Relaxed structures from a DFT study of a free-standing (110) film of 10 cation layers cut from rock salt (Fm-3m) MgO; 2×2 cell, with 1 × (3 O replaced by 2 N) on each face per 50 Å² cell

They can include metastable forms, forms that only their symmetry keeps from distorting, and reference structures, such as a clean host or a free molecule. Many lattices were held, and may come from another functional. Learned potentials proposed many of the starting structures, and made any amorphous part.

A film (40 Mg, 4 N and 34 O atoms), relaxed in r2SCAN+rVV10:
78
Lattice="5.9211 0 0 0 8.3737 0 0 0 28.1" pbc="T T F"
O 5.918 4.818 6.992
Mg 1.342 6.3 7.444
Mg 4.573 6.301 7.444
O 1.405 8.28 7.39
O 4.511 8.28 7.391
Mg 1.46 1.794 7.462
Mg 4.456 1.794 7.462
N 2.958 2.219 8.644
O 5.918 2.16 8.731
N 2.958 6.096 8.656
Mg 2.957 8.243 8.715
Mg 5.919 4.253 8.913
Mg 5.919 8.308 8.867
O 5.919 6.326 9.032
Mg 2.958 4.17 9.062
O 1.487 0.021 10.337
O 4.429 0.02 10.339
Mg 1.496 2.081 10.321
Mg 4.42 2.081 10.322
Mg 1.498 6.285 10.345
Mg 4.418 6.285 10.345
O 1.447 4.162 10.379
O 4.47 4.162 10.378
Mg 2.958 0.009 11.802
O 2.958 2.102 11.816
O 5.919 2.085 11.802
O 2.958 6.272 11.823
Mg 5.919 8.369 11.815
Mg 2.959 4.18 11.874
Mg 5.918 4.183 11.85
O 5.919 6.278 11.857
O 1.481 0.003 13.297
O 4.436 0.002 13.306
Mg 1.476 2.086 13.304
Mg 4.441 2.087 13.307
O 1.479 4.181 13.325
O 4.438 4.181 13.323
Mg 1.474 6.285 13.307
Mg 4.443 6.283 13.304
Mg 0.003 0.006 14.784
Mg 2.954 0.007 14.782
O 2.961 2.096 14.791
O 5.917 2.095 14.789
Mg 0.001 4.179 14.805
Mg 2.956 4.177 14.808
O 2.959 6.275 14.78
O 5.919 6.276 14.789
O 1.479 0.001 16.238
Mg 4.439 6.277 16.23
Mg 1.479 2.087 16.281
Mg 4.439 2.101 16.294
O 1.479 4.179 16.302
O 4.439 4.195 16.288
Mg 1.478 6.281 16.253
O 4.439 8.369 16.273
O 0.03 6.258 17.725
O 2.928 6.259 17.723
Mg 2.979 0.009 17.752
Mg 5.899 0.008 17.753
O 2.969 2.115 17.76
O 5.91 2.115 17.759
Mg 2.978 4.176 17.782
Mg 5.9 4.176 17.781
Mg 4.439 6.267 19.04
O 1.479 0.049 19.066
Mg 1.479 2.031 19.232
Mg 1.479 6.35 19.188
Mg 4.439 1.966 19.384
O 1.479 4.256 19.37
N 4.439 8.194 19.443
N 4.439 4.316 19.458
Mg 0.017 3.892 20.639
Mg 2.941 3.892 20.639
Mg 0.134 0.024 20.655
Mg 2.824 0.024 20.655
O 0.071 2.004 20.708
O 2.886 2.004 20.708
O 1.479 6.916 21.108

A film (40 Mg, 4 N and 34 O atoms), relaxed in r2SCAN+rVV10:
78
Lattice="5.9211 0 0 0 8.3737 0 0 0 27.8" pbc="T T F"
O 1.872 4.183 6.979
O 1.542 8.37 7.082
O 4.38 8.37 7.08
Mg 4.421 1.843 7.238
Mg 1.507 2.092 7.172
Mg 1.507 6.274 7.171
Mg 4.421 6.522 7.237
N 5.902 2.191 8.446
N 5.902 6.175 8.445
O 2.977 2.118 8.544
O 2.977 6.248 8.542
Mg 0.042 8.37 8.454
Mg 2.924 8.37 8.544
Mg 0.114 4.183 8.668
Mg 2.915 4.183 8.682
Mg 4.467 2.09 10.046
Mg 4.467 6.278 10.043
O 1.482 8.37 10.05
Mg 1.459 2.077 10.062
O 1.51 4.183 10.121
O 4.418 4.183 10.07
Mg 1.459 6.29 10.059
O 4.427 8.371 10.05
O 0.001 2.093 11.545
O 2.961 2.088 11.532
O 0.001 6.275 11.54
O 2.961 6.28 11.528
Mg 2.966 8.372 11.525
Mg 5.914 8.372 11.517
Mg 2.967 4.183 11.569
Mg 5.919 4.183 11.565
Mg 1.483 2.087 13.023
Mg 4.44 2.086 13.024
O 1.481 4.184 13.039
O 4.442 4.184 13.031
Mg 1.483 6.283 13.014
Mg 4.44 6.283 13.009
O 1.48 8.372 13.008
O 4.442 8.371 13.02
Mg 0.006 0.004 14.494
Mg 2.957 0.004 14.495
O 2.965 2.095 14.505
O 5.919 2.095 14.506
Mg 0.004 4.179 14.515
Mg 2.959 4.179 14.515
O 0 6.275 14.493
O 2.963 6.275 14.492
Mg 4.443 6.277 15.94
O 1.482 0 15.95
Mg 1.482 2.088 15.994
Mg 4.443 2.101 16.006
O 1.482 4.179 16.013
O 4.442 4.196 15.998
Mg 1.481 6.28 15.964
O 4.442 8.368 15.985
O 0.033 6.258 17.435
O 2.931 6.258 17.435
Mg 2.982 0.008 17.464
Mg 5.903 0.008 17.464
O 2.972 2.115 17.472
O 5.913 2.115 17.473
Mg 2.981 4.176 17.492
Mg 5.904 4.176 17.492
O 1.482 0.049 18.779
Mg 4.442 6.267 18.751
Mg 1.482 2.032 18.944
Mg 1.482 6.35 18.9
Mg 4.443 1.965 19.097
O 1.482 4.256 19.081
N 4.443 4.316 19.169
N 4.443 8.194 19.156
Mg 0.138 0.024 20.367
Mg 2.827 0.024 20.367
O 0.075 2.004 20.422
O 2.889 2.004 20.422
Mg 0.02 3.892 20.35
Mg 2.944 3.892 20.351
O 1.482 6.916 20.821

A film (40 Mg, 4 N and 34 O atoms), relaxed in r2SCAN+rVV10:
78
Lattice="5.9211 0 0 0 8.3737 0 0 0 27.6" pbc="T T F"
O 1.078 4.188 7.012
O 1.416 0.002 7.121
O 4.5 0.002 7.119
Mg 1.45 2.098 7.21
Mg 1.45 6.279 7.209
Mg 4.46 1.849 7.277
Mg 4.46 6.528 7.276
Mg 2.916 0.002 8.492
N 2.977 2.197 8.484
N 2.977 6.179 8.482
Mg 0.035 0.002 8.585
O 5.903 2.123 8.584
O 5.903 6.254 8.582
Mg 0.044 4.188 8.719
Mg 2.847 4.188 8.708
O 1.478 0.002 10.09
O 4.454 0.002 10.089
Mg 1.501 2.082 10.101
Mg 4.413 2.094 10.086
O 4.462 4.188 10.108
Mg 1.501 6.295 10.098
Mg 4.413 6.283 10.083
O 1.45 4.188 10.158
Mg 2.969 0.003 11.558
Mg 5.916 0.003 11.566
O 0 2.092 11.571
O 2.959 2.096 11.583
Mg 2.962 4.187 11.602
Mg 5.914 4.187 11.606
O 0 6.284 11.566
O 2.96 6.28 11.58
O 1.482 0.002 13.055
O 4.44 0.002 13.058
Mg 1.478 2.09 13.062
Mg 4.443 2.089 13.063
O 1.481 4.188 13.073
O 4.44 4.188 13.066
Mg 1.478 6.286 13.052
Mg 4.444 6.288 13.052
Mg 0.003 0.006 14.538
Mg 2.959 0.007 14.537
O 2.962 2.094 14.542
O 5.921 2.094 14.545
Mg 0.003 4.183 14.548
Mg 2.959 4.182 14.549
O 0.001 6.282 14.527
O 2.962 6.282 14.534
O 1.481 0.004 16.029
O 4.443 0 16.017
Mg 1.486 2.093 16.034
Mg 4.433 2.093 16.042
O 1.481 4.185 16.034
O 4.443 4.19 16.02
Mg 1.488 6.283 15.995
Mg 4.44 6.283 15.998
O 0.031 6.282 17.442
Mg 2.989 0.002 17.515
Mg 5.901 0.015 17.499
O 0.003 2.095 17.51
O 2.949 2.095 17.511
Mg 2.989 4.187 17.517
Mg 5.901 4.175 17.502
O 2.94 6.282 17.493
Mg 1.437 6.282 18.881
Mg 4.555 6.282 18.893
Mg 1.447 2.095 19.015
O 1.499 4.217 19.018
O 1.499 8.347 19.017
Mg 4.486 2.095 19.107
N 4.425 4.291 19.118
N 4.425 8.273 19.116
Mg 2.943 0.247 20.323
Mg 2.943 3.942 20.324
Mg 0.031 4.191 20.391
Mg 0.031 8.372 20.39
O 0.065 2.095 20.479
O 2.903 2.094 20.481
O 0.401 6.282 20.588
